Relaxed structures: In0.75Al0.25P0.8125Sb0.1875/GaAs0.5Sb0.5 on InP(001)

Each layer is strained to the substrate's lattice, and an alloy is one quasirandom cell.

Bulk In0.75Al0.25P0.8125Sb0.1875, strained in its (001) plane (4 Al, 12 In, 13 P and 3 Sb atoms), relaxed in r2SCAN+rVV10:
32
Lattice="8.3226 0 0 0 8.3226 0 0 0 11.802" pbc="T T T"
Al 4.364 4.141 0.615
In 8.14 4.144 0.613
In 4.213 0.017 0.782
In 8.273 0.019 0.785
Sb 2.167 4.17 2.068
P 2.08 0.004 2.162
P 6.141 4.053 2.22
P 6.242 0.101 2.293
Al 6.22 2.055 3.63
In 6.221 6.25 3.614
In 2.082 1.973 3.735
In 2.083 6.363 3.74
P 8.175 2.004 5.034
P 4.294 1.995 5.053
P 4.197 6.321 5.146
P 8.273 6.318 5.126
In 4.244 4.137 6.416
In 8.233 4.139 6.409
In 4.225 0.02 6.711
In 8.248 0.021 6.716
P 2.089 0.008 8.13
Sb 2.077 4.152 8.059
P 6.222 0.004 8.319
Sb 6.243 4.167 8.298
Al 6.233 1.932 9.706
In 2.11 1.986 9.719
In 2.11 6.335 9.724
Al 6.234 6.398 9.717
P 8.212 2.012 11.014
P 8.203 6.311 11.046
P 4.297 2.116 11.101
P 4.309 6.205 11.132

A superlattice of the two layers (6 Al, 14 As, 24 Ga, 18 In, 20 P and 14 Sb atoms), relaxed in r2SCAN:
96
Lattice="8.3226 0 0 0 8.3226 0 0 0 35.3215" pbc="T T T"
In 8.173 4.133 0.576
In 8.288 0.032 0.683
In 4.195 0.088 0.747
Al 4.351 4.031 0.663
P 2.062 0.02 2.145
Sb 2.158 4.152 2.104
P 6.26 0.116 2.231
P 6.176 4.026 2.205
Al 6.24 2.036 3.632
In 6.222 6.262 3.584
In 2.084 6.378 3.739
In 2.062 1.958 3.768
P 4.302 1.986 5.057
P 8.165 1.997 5.075
P 4.207 6.323 5.144
P 8.266 6.318 5.128
In 4.255 4.135 6.431
In 8.223 4.146 6.438
In 4.23 0.016 6.732
In 8.246 0.008 6.749
Sb 2.08 4.153 8.084
P 2.093 0.005 8.162
Sb 6.238 4.168 8.346
P 6.221 0.001 8.359
Al 6.233 1.924 9.761
In 2.107 1.985 9.761
In 2.107 6.334 9.77
Al 6.233 6.405 9.773
P 8.211 2 11.08
P 8.201 6.322 11.111
P 4.294 2.104 11.162
P 4.307 6.216 11.19
Al 4.366 4.143 12.463
In 8.129 4.144 12.473
In 4.206 0.014 12.68
In 8.274 0.019 12.687
Sb 2.17 4.177 13.905
P 6.129 4.059 14.081
P 2.08 8.321 14.096
P 6.234 0.099 14.214
Al 6.203 2.086 15.524
In 6.216 6.227 15.531
In 2.097 2.02 15.619
In 2.081 6.316 15.647
P 8.182 2.079 16.919
P 4.285 2.066 16.994
P 8.273 6.248 17.055
P 4.19 6.262 17.091
Ga 8.221 4.116 18.236
Ga 4.209 0.02 18.341
Ga 8.257 0.043 18.28
Ga 4.255 4.147 18.282
As 2.052 0.042 19.653
As 6.257 0.017 19.738
Sb 2.059 4.133 19.726
As 6.258 4.147 19.72
Ga 6.249 2.078 21.131
Ga 6.311 6.245 21.065
Ga 1.983 6.371 21.112
Ga 2.072 1.964 21.21
As 8.291 6.282 22.538
As 4.188 2.036 22.555
As 8.295 2.049 22.554
Sb 4.167 6.271 22.59
Ga 8.32 4.165 23.876
Ga 8.233 0.006 23.982
Ga 4.156 4.034 23.99
Ga 4.268 0.112 24.096
Sb 2.054 0.038 25.531
As 6.287 0.046 25.507
Sb 2.039 4.119 25.522
Sb 6.276 4.134 25.516
Ga 6.249 6.367 26.935
Ga 2.083 6.239 27.048
Ga 6.35 1.973 27.053
Ga 1.959 2.078 27.167
As 8.283 2.032 28.599
Sb 4.187 2.05 28.58
Sb 4.201 6.281 28.572
Sb 8.292 6.273 28.575
Ga 8.21 4.054 30.004
Ga 0.011 0.089 30.141
Ga 4.296 4.166 30.104
Ga 4.149 0.005 30.214
As 6.258 0.03 31.526
Sb 2.06 4.15 31.496
As 6.287 4.135 31.541
As 2.068 0.031 31.606
Ga 6.333 6.265 32.868
Ga 6.24 2.062 32.957
Ga 1.983 6.306 33.006
Ga 2.109 2.041 33.064
As 8.297 2.047 34.332
As 4.216 2.133 34.422
Sb 4.218 6.171 34.429
As 8.264 6.278 34.378
